Relaxed structures from a DFT study of the reaction Mg-O + H2O → Mg-OH + H-O of one molecule with one Mg-O bond in amorphous CaMgSi2O6

They can include metastable forms, forms that only their symmetry keeps from distorting, and reference structures, such as a clean host or a free molecule. Many lattices were held, and may come from another functional. Learned potentials proposed many of the starting structures, and made any amorphous part.

A cell of the film with the gas or its products, at a minimum along the reaction's path (11 Ca, 2 H, 11 Mg, 67 O and 22 Si atoms), relaxed in r2SCAN+rVV10:
113
Lattice="11.088 0.1315 -0.0859 0.1292 11.3182 0.2728 -0.0881 0.2735 10.9862" pbc="T T T"
O 2.758 0.141 0.219
Ca 7.341 5.203 0.225
O 8.834 7.197 0.534
O 1.87 8.878 0.756
O 5.102 7.723 0.946
O 5.507 10.375 0.912
O 1.814 3.881 1.026
O 9.416 4.787 1.095
O 0.368 6.366 1.144
O 9.27 9.688 1.24
O 6.78 2.557 1.264
Mg 4.129 0.673 1.472
Si 9.92 6.302 1.455
O 4.296 4.92 1.875
Mg 2.385 5.712 1.896
Si 5.226 9.041 1.882
O 3.128 2.038 2.447
Si 1.897 3.083 2.418
Si 2.23 8.892 2.437
O 3.77 9.466 2.449
O 6.872 5.342 2.529
O 0.44 2.288 2.67
Si 6.567 2.088 2.829
O 5.69 0.709 2.906
Ca 10.226 10.646 2.879
Si 5.393 4.846 3.029
O 2.104 7.391 2.97
O 9.669 6.502 3.052
O 6.302 8.965 3.07
O 1.313 10.01 3.107
Ca 8.916 4.153 3.239
O 8.042 2.04 3.453
O 5.643 3.265 3.529
O 1.934 4.324 3.52
Ca 7.502 7.135 3.843
Si 0.237 2.006 4.289
O 5.007 5.76 4.35
O 10.515 0.748 4.441
Ca 0.467 6.771 4.415
Mg 6.561 10.493 4.364
Ca 3.986 1.536 4.452
O 10.682 8.97 4.74
O 10.39 3.335 4.776
O 8.501 10.493 4.799
O 1.695 1.828 4.953
O 3.553 10.7 5.001
Mg 8.645 1.083 5.07
O 3.963 8.03 5.136
O 8.178 5.29 5.198
Mg 2.278 3.88 5.396
Ca 1.311 10.568 5.356
O 6.515 1.195 5.557
Si 4.226 6.469 5.628
Si 9.346 9.303 5.596
H 7.454 4.816 5.799
H 8.812 5.781 5.782
O 8.297 8.105 5.803
Si 4.144 9.475 5.827
O 2.734 5.835 5.921
O 3.961 3.125 6.005
O 5.702 9.8 6.163
Si 6.82 2.462 6.567
Mg 10.173 3.849 6.602
O 6.579 4.039 6.591
O 10.288 5.929 6.788
O 8.415 2.211 6.889
O 5.261 6.59 6.876
O 1.093 3.545 6.988
O 10.036 9.902 7.013
O 3.208 9.475 7.19
Si 4.314 2.956 7.539
Ca 6.861 8.111 7.55
Mg 6.14 11.244 7.476
O 5.654 1.951 7.713
Ca 1.473 5.802 7.896
O 7.696 10.258 8.011
O 3.068 1.993 8.167
Mg 6.024 5.255 8.199
Si 1.59 2.783 8.322
Si 9.58 5.83 8.305
Si 9.239 10.243 8.399
O 4.368 4.23 8.469
O 9.62 4.18 8.486
O 8.013 6.284 8.479
O 9.534 0.402 8.659
O 1.677 7.924 8.722
Si 2.879 8.962 8.686
O 0.663 1.534 8.757
Mg 8.542 2.647 8.934
O 5.32 10.916 9.271
O 1.716 3.95 9.399
O 10.721 6.329 9.364
O 4.208 8.364 9.416
Mg 3.693 0.719 9.55
O 2.41 10.352 9.457
O 9.582 9.181 9.612
Si 10.605 1.08 9.678
O 6.958 3.468 9.797
O 5.408 6.122 10.092
O 7.045 0.856 10.384
O 9.837 2.247 10.416
Mg 0.966 7.384 10.486
O 7.198 9.393 10.536
Si 6.326 10.758 10.52
Si 4.363 7.239 10.618
O 4.722 2.064 10.737
Si 6.33 2.312 10.741
Ca 3.625 4.278 10.712
Ca 10.934 4.273 10.672
O 2.887 6.613 10.931
Si 8.731 9.051 11.039
Si 1.813 10.597 10.985
O 0.294 11.126 10.968

A cell of the film after the reaction (11 Ca, 2 H, 11 Mg, 67 O and 22 Si atoms), relaxed in r2SCAN+rVV10:
113
Lattice="11.088 0.1315 -0.0859 0.1292 11.3182 0.2728 -0.0881 0.2735 10.9862" pbc="T T T"
O 2.775 0.141 0.173
Ca 7.398 5.296 0.151
O 8.888 7.238 0.58
O 1.861 8.905 0.732
O 5.043 7.699 0.915
O 5.544 10.339 0.923
O 1.782 3.898 1.085
O 9.439 4.813 1.072
O 0.397 6.397 1.159
O 9.305 9.761 1.221
O 6.827 2.501 1.26
Mg 4.11 0.618 1.487
Si 9.954 6.31 1.484
O 4.271 4.919 1.887
Mg 2.375 5.713 1.883
Si 5.234 8.997 1.875
O 3.104 2.03 2.44
O 6.873 5.337 2.441
Si 2.24 8.921 2.411
O 3.783 9.496 2.421
Si 1.872 3.082 2.467
O 0.418 2.29 2.738
Si 6.575 2.044 2.819
O 5.678 0.676 2.905
O 2.15 7.413 2.934
Ca 10.225 10.665 2.915
Si 5.421 4.835 2.991
O 9.718 6.473 3.084
O 6.306 8.872 3.063
O 1.319 10.021 3.106
Ca 8.928 4.075 3.18
O 8.041 1.957 3.46
O 5.663 3.248 3.488
O 1.93 4.335 3.551
Ca 7.543 6.967 3.953
O 5.092 5.747 4.341
Mg 6.545 10.428 4.332
Ca 3.99 1.532 4.45
Si 0.215 2.018 4.371
Ca 0.568 6.772 4.392
O 10.487 0.754 4.503
O 10.406 3.372 4.828
O 10.701 8.967 4.751
O 8.473 10.442 4.844
O 1.685 1.811 5.005
O 3.576 10.685 4.983
Mg 8.599 1.059 5.117
O 8.168 5.034 5.105
O 4.014 8.015 5.084
Mg 2.266 3.9 5.417
Ca 1.332 10.601 5.382
O 6.431 1.188 5.581
H 7.333 4.779 5.571
Si 4.274 6.464 5.595
Si 9.379 9.298 5.624
Si 4.16 9.451 5.799
O 2.789 5.848 5.903
O 8.408 8.028 5.902
O 3.956 3.117 5.978
O 5.716 9.758 6.158
Mg 9.495 4.14 6.323
H 9.4 6.879 6.385
Si 6.709 2.455 6.599
O 6.427 4.013 6.712
O 10.062 6.243 6.816
O 8.321 2.246 6.861
O 5.265 6.589 6.884
O 1.22 3.727 7.044
O 10.062 9.909 7.03
O 3.207 9.434 7.148
Si 4.244 2.94 7.524
Mg 6.126 11.21 7.475
Ca 6.823 8.098 7.641
O 5.564 1.912 7.76
O 7.691 10.203 7.985
O 3.024 1.934 8.116
Ca 1.991 5.66 8.113
Mg 5.907 5.21 8.232
Si 1.54 2.742 8.265
O 9.545 4.266 8.314
O 4.183 4.245 8.45
Si 9.572 5.896 8.411
Si 9.227 10.222 8.401
O 0.564 1.474 8.507
O 9.437 0.396 8.655
O 8.041 6.393 8.703
O 1.68 7.899 8.697
Si 2.879 8.938 8.65
Mg 8.55 2.715 8.865
O 5.334 10.858 9.278
O 10.812 6.255 9.384
O 4.21 8.309 9.364
O 2.438 10.333 9.418
Mg 3.734 0.724 9.515
O 1.696 3.714 9.524
Si 10.595 1.092 9.554
O 9.612 9.173 9.614
O 6.952 3.462 9.785
O 5.39 6.081 10.069
O 9.879 2.296 10.293
O 7.053 0.834 10.369
Mg 0.948 7.393 10.464
O 7.232 9.374 10.537
Si 6.345 10.732 10.526
Si 4.341 7.195 10.585
O 4.745 2.042 10.743
Si 6.356 2.291 10.735
Ca 10.962 4.258 10.699
Ca 3.598 4.145 10.816
O 2.863 6.541 10.846
Si 1.822 10.609 10.928
O 0.317 11.166 10.857
Si 8.77 9.077 11.054

A cell of the film after the gas was taken out (11 Ca, 11 Mg, 66 O and 22 Si atoms), relaxed in r2SCAN+rVV10:
110
Lattice="11.088 0.1315 -0.0859 0.1292 11.3182 0.2728 -0.0881 0.2735 10.9862" pbc="T T T"
O 2.767 0.147 0.221
Ca 7.31 5.212 0.192
O 8.774 7.199 0.571
O 1.876 8.891 0.771
O 5.505 10.375 0.913
O 1.806 3.896 1.018
O 9.415 4.777 1.005
O 5.106 7.724 0.99
O 0.318 6.424 1.195
O 9.225 9.694 1.242
O 6.783 2.524 1.292
Mg 4.11 0.693 1.481
Si 9.871 6.285 1.455
O 4.341 4.899 1.886
Mg 2.429 5.715 1.918
Si 5.225 9.057 1.902
Si 1.865 3.105 2.418
O 3.073 2.035 2.461
Si 2.231 8.894 2.451
O 3.769 9.487 2.471
O 6.932 5.25 2.608
O 0.377 2.353 2.687
O 5.653 0.676 2.921
Si 6.551 2.039 2.85
Ca 10.204 10.63 2.879
Ca 8.979 3.982 3.048
O 2.115 7.392 2.984
Si 5.417 4.799 3.059
O 9.583 6.373 3.067
O 6.307 8.964 3.086
O 1.298 10.002 3.12
O 8.043 1.957 3.436
O 5.622 3.212 3.548
O 1.917 4.356 3.515
Ca 7.432 7.114 3.854
Si 0.207 2.026 4.31
O 5.035 5.775 4.34
O 10.522 0.744 4.449
Ca 0.421 6.703 4.368
Mg 6.565 10.49 4.389
Ca 3.955 1.529 4.464
O 10.639 8.905 4.696
O 10.308 3.335 4.782
O 8.505 10.463 4.82
O 1.674 1.889 4.951
O 3.501 10.706 5.043
Mg 8.652 1.049 5.096
O 3.981 8.053 5.125
Mg 2.29 3.898 5.396
Ca 1.269 10.508 5.362
O 6.552 1.208 5.54
Si 4.239 6.491 5.616
Si 9.32 9.23 5.581
O 8.236 8.056 5.769
Si 4.133 9.488 5.85
O 2.756 5.847 5.912
O 3.978 3.144 5.992
O 5.687 9.839 6.182
Si 6.877 2.507 6.522
O 6.725 4.078 6.477
Mg 10.158 3.867 6.617
O 10.312 5.92 6.782
O 8.448 2.167 6.914
O 5.282 6.628 6.853
O 1.087 3.548 6.982
O 10.038 9.774 7.005
O 3.2 9.439 7.21
Si 4.362 2.984 7.522
Mg 6.182 11.293 7.477
Ca 6.849 8.141 7.578
O 5.705 1.992 7.682
Ca 1.436 5.852 7.859
Mg 6.131 5.249 8.044
O 7.73 10.28 8.008
O 3.105 2.042 8.169
Si 1.627 2.832 8.323
Si 9.575 5.849 8.278
O 4.463 4.263 8.438
Si 9.275 10.202 8.391
O 9.609 4.199 8.495
O 8.008 6.308 8.477
O 9.677 0.342 8.586
Si 2.867 8.971 8.718
O 0.727 1.599 8.847
O 1.669 7.93 8.763
Mg 8.523 2.674 8.925
O 5.319 10.945 9.259
O 1.766 4.036 9.363
O 10.705 6.344 9.364
Mg 3.687 0.743 9.55
O 4.195 8.401 9.47
O 2.385 10.372 9.46
O 9.569 9.157 9.631
Si 10.625 1.081 9.673
O 6.967 3.472 9.833
O 5.384 6.142 10.117
O 7.044 0.852 10.382
O 9.797 2.223 10.385
Mg 0.948 7.378 10.516
O 7.173 9.387 10.512
Si 6.314 10.761 10.514
Ca 10.942 4.268 10.604
O 4.724 2.075 10.749
Ca 3.659 4.321 10.678
Si 4.355 7.259 10.655
Si 6.335 2.307 10.757
O 2.881 6.635 10.984
Si 8.697 9.046 11.044
Si 1.81 10.609 11
O 0.294 11.149 11.01

A cell of the film with the gas or its products, at a minimum along the reaction's path (11 Ca, 2 H, 11 Mg, 67 O and 22 Si atoms), relaxed in r2SCAN+rVV10:
113
Lattice="11.088 0.1315 -0.0859 0.1292 11.3182 0.2728 -0.0881 0.2735 10.9862" pbc="T T T"
Ca 3.658 3.941 0.093
O 2.682 0.292 0.199
O 11.143 6.816 0.361
Si 8.696 9.059 0.419
Ca 7.062 5.557 0.66
O 4.863 7.924 0.711
O 1.915 8.951 0.662
O 5.337 10.565 0.835
O 9.269 4.98 0.898
O 8.671 7.484 0.934
Mg 1.872 6.357 1.105
O 1.613 4.38 1.189
O 6.849 2.625 1.291
Si 9.906 6.436 1.348
Mg 4.067 0.854 1.429
O 9.02 10.082 1.586
O 5.075 4.996 1.68
Ca 10.409 0.233 1.837
Si 5.077 9.159 1.753
O 3.076 2.426 2.255
Si 2.132 8.979 2.332
O 3.643 9.589 2.401
Si 1.791 3.416 2.478
O 0.408 2.42 2.617
O 1.992 7.439 2.743
O 5.579 0.817 2.826
Si 6.604 2.096 2.841
O 10.236 6.269 2.908
O 6.115 9.004 2.916
O 1.155 10.066 2.974
Ca 9.205 4.087 3.061
Si 5.641 4.854 3.187
O 7.221 5.287 3.223
H 8.28 10.138 3.236
O 8.087 1.967 3.433
O 5.657 3.233 3.584
O 1.803 4.348 3.796
O 10.505 0.65 4.094
Si 0.229 1.926 4.231
O 8.066 10.331 4.195
Mg 6.033 10.473 4.21
O 4.821 5.682 4.331
Ca 3.938 1.685 4.369
Ca 0.771 6.575 4.466
H 8.2 9.393 4.714
O 10.373 3.172 4.793
O 1.67 1.663 4.901
O 3.888 10.708 4.881
Mg 8.664 0.688 4.976
O 3.892 8.026 5.221
Ca 1.315 10.518 5.186
O 6.558 1.139 5.547
Ca 7.581 6.166 5.452
O 0.142 8.555 5.539
Mg 2.253 3.927 5.591
O 8.504 8.308 5.587
Si 4.245 6.464 5.654
Si 4.136 9.48 5.889
O 3.954 3.141 6.029
O 2.798 5.845 6.124
Si 9.847 8.965 6.205
O 9.703 5.511 6.306
O 6.763 4.075 6.359
O 5.651 9.685 6.407
Si 6.91 2.486 6.46
Mg 10.076 3.525 6.62
O 9.584 10.594 6.578
O 5.459 6.558 6.744
O 8.438 2.142 6.935
O 1.085 3.583 7.124
O 2.97 9.654 7.058
Mg 6.214 11.274 7.47
Si 4.36 3.023 7.56
O 5.736 2.082 7.673
Si 9.434 5.642 7.919
O 9.9 8.699 7.857
O 7.946 6.278 8.131
Ca 6.569 8.183 8.07
O 3.121 2.058 8.206
Mg 6.183 5.193 8.24
Ca 2.008 5.841 8.343
O 7.624 10.215 8.265
Si 1.625 2.788 8.415
Si 9.219 10.184 8.36
O 9.502 4.078 8.463
O 4.381 4.342 8.457
O 9.6 0.34 8.627
Si 2.722 9.103 8.573
O 0.689 1.519 8.749
O 1.527 8.087 8.738
O 10.719 6.201 8.754
Mg 8.415 2.566 8.975
O 4.123 8.413 9.088
O 5.314 11.017 9.244
O 2.422 10.488 9.42
Mg 10.851 7.971 9.513
Mg 3.71 0.793 9.573
Si 10.604 1.083 9.623
O 1.747 3.835 9.616
O 6.901 3.616 9.795
O 5.735 6.566 9.838
O 9.534 9.418 10.044
O 7.028 1.015 10.344
Si 4.42 7.357 10.347
O 9.836 2.211 10.444
Ca 10.768 4.452 10.465
Si 6.285 10.917 10.525
O 3.099 6.447 10.569
O 4.717 2.181 10.769
Si 6.319 2.471 10.769
O 7.105 9.547 10.764
Si 1.832 10.673 10.948
O 0.292 11.187 11.009

A cell of the film after the reaction (11 Ca, 2 H, 11 Mg, 67 O and 22 Si atoms), relaxed in r2SCAN+rVV10:
113
Lattice="11.088 0.1315 -0.0859 0.1292 11.3182 0.2728 -0.0881 0.2735 10.9862" pbc="T T T"
Ca 3.652 3.938 0.091
O 2.691 0.29 0.188
O 11.145 6.816 0.347
Si 8.704 9.052 0.388
Ca 7.066 5.548 0.661
O 4.858 7.929 0.714
O 1.919 8.955 0.652
O 5.353 10.564 0.842
O 9.274 4.982 0.902
O 8.671 7.481 0.911
Mg 1.87 6.357 1.099
O 1.612 4.383 1.184
O 6.85 2.638 1.291
Si 9.909 6.442 1.339
Mg 4.068 0.853 1.432
O 9.049 10.085 1.526
O 5.07 5.01 1.677
Si 5.08 9.16 1.761
Ca 10.395 0.222 1.851
O 3.076 2.429 2.251
Si 2.137 8.986 2.321
O 3.645 9.604 2.396
Si 1.794 3.422 2.474
O 0.409 2.435 2.618
O 2.009 7.443 2.729
O 5.583 0.832 2.822
Si 6.606 2.112 2.844
O 10.248 6.29 2.898
O 6.112 8.989 2.924
O 1.159 10.069 2.966
Ca 9.212 4.108 3.073
Si 5.635 4.864 3.183
O 7.216 5.294 3.227
H 8.274 10.161 3.306
O 8.086 2.02 3.449
O 5.646 3.246 3.58
O 1.813 4.363 3.787
O 10.523 0.667 4.101
Si 0.235 1.945 4.232
O 8.059 10.394 4.236
Mg 6.092 10.482 4.199
O 4.83 5.691 4.338
Ca 3.961 1.689 4.374
Ca 0.81 6.567 4.444
O 10.39 3.198 4.799
Mg 8.655 0.667 4.937
O 1.682 1.698 4.899
H 8.21 9.075 4.923
O 3.884 10.714 4.883
O 3.882 8.024 5.216
Ca 1.354 10.546 5.165
Ca 7.524 6.11 5.477
O 0.179 8.56 5.512
O 6.529 1.154 5.551
Mg 2.236 3.9 5.583
O 8.544 8.317 5.566
Si 4.232 6.465 5.656
Si 4.142 9.48 5.88
O 3.951 3.15 6.033
O 2.785 5.84 6.113
Si 9.915 9.004 6.199
O 9.661 5.514 6.304
O 6.749 4.076 6.372
O 5.652 9.668 6.41
Si 6.897 2.485 6.47
Mg 10.057 3.526 6.624
O 9.635 10.606 6.584
O 5.44 6.557 6.756
O 8.423 2.143 6.946
O 1.075 3.589 7.131
O 2.978 9.654 7.055
Mg 6.22 11.265 7.458
Si 4.349 3.026 7.565
O 5.726 2.089 7.689
O 9.91 8.676 7.825
Si 9.414 5.647 7.921
O 7.928 6.293 8.135
Ca 6.52 8.189 8.122
O 3.109 2.055 8.204
O 7.636 10.188 8.218
Mg 6.17 5.19 8.265
Ca 2.008 5.826 8.335
Si 1.612 2.783 8.416
Si 9.226 10.166 8.356
O 9.478 4.084 8.465
O 4.363 4.345 8.466
Si 2.723 9.103 8.566
O 0.668 1.516 8.738
O 10.713 6.193 8.741
O 1.532 8.08 8.723
O 9.708 11.647 8.913
Mg 8.402 2.564 8.981
O 4.122 8.415 9.096
O 5.327 11.015 9.243
O 2.416 10.488 9.41
Mg 10.863 7.957 9.497
Mg 3.717 0.793 9.565
Si 10.592 1.079 9.624
O 1.737 3.824 9.621
O 6.891 3.629 9.799
O 5.726 6.566 9.848
O 9.537 9.391 10.004
O 7.028 1.026 10.342
O 9.828 2.214 10.439
Si 4.41 7.357 10.358
Ca 10.761 4.448 10.465
Si 6.291 10.924 10.53
O 3.091 6.446 10.568
O 7.113 9.549 10.731
O 4.716 2.181 10.77
Si 6.315 2.479 10.773
Si 1.831 10.678 10.939
O 0.292 11.191 11.007

A cell of the film after the gas was taken out (11 Ca, 11 Mg, 66 O and 22 Si atoms), relaxed in r2SCAN+rVV10:
110
Lattice="11.088 0.1315 -0.0859 0.1292 11.3182 0.2728 -0.0881 0.2735 10.9862" pbc="T T T"
Ca 3.678 3.911 0.095
Si 8.717 8.953 0.21
O 2.73 0.265 0.255
O 0.125 6.601 0.511
Ca 7.075 5.34 0.582
O 8.704 7.404 0.743
O 1.946 8.947 0.716
O 4.998 7.845 0.834
O 9.302 4.917 0.885
O 5.417 10.48 0.87
O 1.645 4.265 1.202
O 9.203 10.019 1.23
O 6.819 2.556 1.334
Mg 1.928 6.239 1.261
Si 9.895 6.384 1.327
Mg 4.109 0.772 1.527
O 5.072 4.922 1.693
Si 5.185 9.109 1.852
Ca 10.466 11.352 2.332
O 3.1 2.354 2.366
Si 2.188 8.956 2.393
Si 1.811 3.35 2.534
O 3.728 9.511 2.465
O 0.417 2.373 2.711
O 1.991 7.421 2.816
O 5.668 0.691 2.938
Si 6.608 2.027 2.889
O 10.14 6.265 2.9
Ca 9.234 4.028 3.032
O 6.283 8.995 2.969
O 1.206 10.04 3.029
Si 5.658 4.796 3.19
O 7.244 5.2 3.208
O 8.132 1.933 3.389
O 5.669 3.18 3.616
O 1.763 4.397 3.774
O 10.607 0.638 4.313
Si 0.279 1.942 4.339
O 4.882 5.672 4.341
Mg 6.665 10.296 4.335
Ca 3.972 1.577 4.468
Ca 0.61 6.6 4.484
O 10.271 3.096 4.85
O 3.447 10.721 4.937
Mg 8.722 1.035 5.041
O 1.72 1.892 5.02
O 10.714 8.706 5.045
O 8.525 10.432 4.982
O 3.934 8.055 5.152
Ca 1.179 10.308 5.309
Ca 7.54 6.099 5.437
O 6.544 1.299 5.567
Mg 2.283 3.915 5.555
Si 4.249 6.497 5.622
Si 9.342 9.211 5.738
Si 4.087 9.544 5.791
O 3.997 3.167 6.054
O 2.804 5.876 6.092
O 8.233 8.124 6.15
O 5.627 9.884 6.182
O 9.644 5.499 6.324
O 6.755 4.144 6.497
Si 6.897 2.561 6.553
Mg 10.122 3.588 6.666
O 5.424 6.598 6.755
O 8.451 2.182 6.963
O 1.104 3.642 7.137
O 3.09 9.546 7.129
O 10.048 9.941 7.15
Mg 6.16 11.355 7.424
Si 4.348 3.043 7.593
O 5.732 2.114 7.75
Si 9.405 5.687 7.94
Ca 6.689 8.219 7.878
O 7.654 10.355 8.113
O 3.109 2.058 8.217
Mg 6.134 5.261 8.262
Ca 2.112 5.827 8.32
O 7.923 6.254 8.268
Si 1.618 2.804 8.412
O 9.563 4.126 8.51
O 4.343 4.362 8.494
Si 9.192 10.327 8.464
Si 2.811 9.087 8.649
O 0.649 1.548 8.749
O 10.694 6.345 8.685
O 1.592 8.078 8.749
O 9.495 0.455 8.796
Mg 8.47 2.621 9.045
O 4.175 8.422 9.249
O 5.31 11.024 9.237
O 2.44 10.482 9.461
Mg 3.708 0.797 9.598
O 1.764 3.848 9.612
Si 10.628 1.146 9.726
Mg 11.065 7.921 9.664
O 9.535 9.226 9.716
O 6.917 3.586 9.877
O 5.706 6.467 9.9
O 7.03 0.969 10.367
O 9.899 2.299 10.532
Ca 10.834 4.476 10.48
Si 4.465 7.322 10.465
Si 6.282 10.882 10.514
O 7.145 9.508 10.565
O 3.108 6.453 10.686
O 4.718 2.131 10.803
Si 6.319 2.41 10.806
Si 1.86 10.668 10.998
O 0.321 11.188 11.027

A cell of the film with the gas or its products, at a minimum along the reaction's path (11 Ca, 2 H, 11 Mg, 67 O and 22 Si atoms), relaxed in r2SCAN+rVV10:
113
Lattice="11.6196 -0.3585 -0.2594 -0.3562 11.3331 -0.1725 -0.2551 -0.1723 10.9692" pbc="T T T"
Mg 4.003 7.609 -0.088
O 10.863 9.133 -0.075
O 11.108 6.62 0.028
Si 7.38 10.443 0.007
Si 3.127 4.935 0.32
Ca 4.285 0.366 0.398
O 2.289 6.302 0.45
Si 10.063 7.835 0.471
O 2.772 9.262 0.545
Si 1.478 2.476 0.743
O 6.04 10.913 0.719
Ca 10.592 -0.22 0.753
O 8.426 9.658 0.919
O 8.934 4.902 1.155
O 2.352 1.361 1.457
O 7.938 2.424 1.488
Mg 0.764 6.462 1.629
O 0.614 3.49 1.698
O 6.377 4.515 1.785
O 3.746 4.573 1.779
Si 7.945 3.966 2.017
O 5.123 1.622 2.065
O 9.767 7.7 2.072
Si 2.74 8.889 2.132
O 4.146 7.953 2.153
Mg 7.001 0.88 2.356
O 1.481 7.986 2.611
Si 5.065 4.637 2.686
Mg 8.25 8.956 2.668
Mg 9.49 5.903 2.848
O 0.028 0.476 2.985
O 6.693 7.976 3.039
O -0.219 5.53 3.129
O 2.863 10.182 3.099
Mg 2.073 0.466 3.183
Si 0.289 3.985 3.21
O 8.226 -0.311 3.342
Si 5.226 7.558 3.328
Si 4.889 1.911 3.6
O 8.371 4.327 3.554
O 5.039 5.961 3.638
O 10.963 2.511 3.663
O 4.975 3.528 3.893
O 1.707 4.054 4.018
Si 11.338 0.955 4.071
O 3.548 1.31 4.28
O 6.12 1.174 4.368
Ca 0.484 7.591 4.573
O 8.885 9.258 4.582
Si 8.439 10.87 4.649
O 4.587 8.27 4.689
O 9.817 6.751 4.804
Ca 4.338 10.668 4.856
O 10.164 0.402 5.056
O 1.059 1.117 5.219
Si 1.766 4.627 5.554
Si 9.636 8.177 5.564
Ca 8.92 4.655 5.714
O 1.825 6.227 5.685
Mg 2.672 1.915 5.883
Ca 5.284 4.731 5.922
O 11.103 8.764 5.904
O 7.138 6.089 6.02
O 7.873 -0.196 6.096
O 2.991 3.809 6.249
O 0.314 4.153 6.195
Mg 6.741 1.367 6.254
Si 4.57 7.978 6.309
O 7.299 3.28 6.59
O 3.4 9.08 6.725
O 6.058 8.473 6.796
O 5.026 0.637 6.919
O 4.23 6.538 6.867
O 8.677 8.101 6.916
Si 7.225 7.322 6.998
Ca 0.506 -0.063 7.296
H -0.015 8.14 7.402
O 2.631 1.07 7.636
Mg 2.331 6.554 7.646
Si 0.123 4.33 7.828
O 10.371 4.799 7.785
H -0.401 6.652 7.958
O 0.276 7.387 7.997
O 5.322 3.9 8.057
Ca 7.899 10.888 8.129
Si 6.791 3.178 8.163
Si 4.109 0.674 8.267
Si 2.837 9.334 8.296
O 0.128 2.789 8.391
O 1.476 4.995 8.398
O 1.319 9.8 8.373
O 10.401 0.236 8.454
O 7.108 1.611 8.482
O 7.02 6.79 8.539
Ca 3.146 3.387 8.662
O 3.816 10.507 8.851
O 2.986 7.898 9.044
Si 10.809 1.61 9.194
O 4.33 1.622 9.541
O 7.36 3.978 9.491
Mg 5.76 5.225 9.591
O 6.902 9.245 9.649
O 9.714 2.568 9.839
Ca 9.429 4.87 9.997
Si 7.025 7.637 9.965
O 3.952 5.05 10.156
Ca 0.747 8.338 10.151
Mg 7.904 2.086 10.425
O 8.335 0.166 10.528
O 8.485 7.21 10.523
O 0.182 1.509 10.723
O 5.725 7.033 10.67
O 2.073 3.392 10.819

A cell of the film with the gas or its products, at a minimum along the reaction's path (11 Ca, 2 H, 11 Mg, 67 O and 22 Si atoms), relaxed in r2SCAN+rVV10:
113
Lattice="11.6196 -0.3585 -0.2594 -0.3562 11.3331 -0.1725 -0.2551 -0.1723 10.9692" pbc="T T T"
O 8.754 7.375 -0.309
Si 3.272 5.085 -0.078
Mg 4.162 7.813 -0.087
O 10.913 9.038 -0.113
O 11.165 6.479 0.031
Si 7.586 10.51 0.005
Ca 4.354 0.223 0.291
O 2.359 6.325 0.326
Si 10.192 7.713 0.483
O 2.801 9.241 0.506
O 6.175 11.097 0.461
Ca 10.801 -0.227 0.832
Si 1.715 2.555 0.753
O 4.52 5.046 0.956
O 8.431 9.931 1.246
O 2.537 1.321 1.318
O 8.898 4.766 1.313
O 8.09 2.208 1.646
Mg 0.873 6.284 1.605
O 1.057 3.63 1.797
O 9.873 7.611 2.062
O 4.223 7.926 2.052
Si 2.766 8.792 2.081
Mg 6.949 0.733 2.314
Si 8.103 3.731 2.266
O 6.492 4.059 2.285
Si 5.014 4.572 2.414
O 5.056 0.991 2.573
O 1.554 7.838 2.554
Mg 8.249 8.596 2.583
O 6.751 7.516 2.773
Mg 9.61 5.779 2.913
O 0.329 0.427 3.002
Mg 2.26 0.352 2.99
O 4.044 3.433 3.017
O -0.106 5.468 3.14
O 2.872 10.035 3.102
Si 0.368 3.927 3.25
Si 5.262 7.356 3.203
O 10.952 2.406 3.374
O 4.888 5.783 3.507
Si 4.557 2.032 3.693
O 8.664 4.121 3.736
O 6.756 10.86 3.677
Si 11.188 0.864 3.94
O 9.669 0.295 4.029
O 3.269 1.298 4.396
O 1.542 3.873 4.376
O 8.613 9.195 4.463
Ca 0.627 7.694 4.628
O 4.771 8.142 4.566
Ca 4.529 10.633 4.591
Si 8.107 10.796 4.552
O 9.886 6.772 4.669
O 5.684 2.326 4.811
Si 9.643 8.214 5.352
O 0.436 1.183 5.551
O 11.037 8.958 5.554
O 1.947 6.275 5.736
Ca 5.583 4.489 5.795
Si 1.559 4.733 5.769
Mg 2.199 1.964 5.865
Ca 9.105 4.621 5.865
O 7.256 6.006 5.96
O 8.156 0.035 6.178
Si 4.727 7.848 6.187
Mg 6.749 1.44 6.267
O 0.041 4.593 6.427
O 2.61 3.84 6.625
O 3.511 8.873 6.606
O 6.186 8.403 6.694
O 7.523 3.243 6.799
O 4.529 6.371 6.753
O 8.793 8.022 6.761
O 5.208 0.35 6.865
Si 7.347 7.26 6.91
Ca 0.105 11.029 7.249
O 2.702 0.919 7.481
Mg 2.857 6.166 7.798
O 5.335 3.706 7.957
O 10.01 5.035 7.989
H 9.684 8.695 7.979
Si 4.18 0.465 8.109
Si -0.088 4.969 8.062
Si 2.897 9.103 8.142
O 1.332 9.37 8.188
Ca 8.671 -0.164 8.309
O 10.697 0.851 8.253
Si 6.84 3.117 8.291
O 10.038 9.487 8.441
O 1.017 6.055 8.467
O 7.213 6.803 8.488
Ca 3.146 3.03 8.628
O 7.175 1.589 8.712
O 3.748 10.342 8.748
O 0.325 3.561 8.85
O 3.213 7.775 9.008
Si 10.979 2.043 9.267
Mg 5.642 5.288 9.287
O 4.375 1.4 9.419
O 3.664 5.147 9.434
H 10.256 9.232 9.393
O 7.192 4.022 9.617
O 7.121 9.233 9.741
Si 7.111 7.615 9.922
Ca 0.884 7.866 9.924
O 9.735 2.72 9.999
Ca 9.213 4.905 10.116
O 8.681 0.135 10.544
O 5.743 7.002 10.491
Mg 8.002 2.026 10.568
O 0.293 1.743 10.774
O 2.381 3.404 10.823
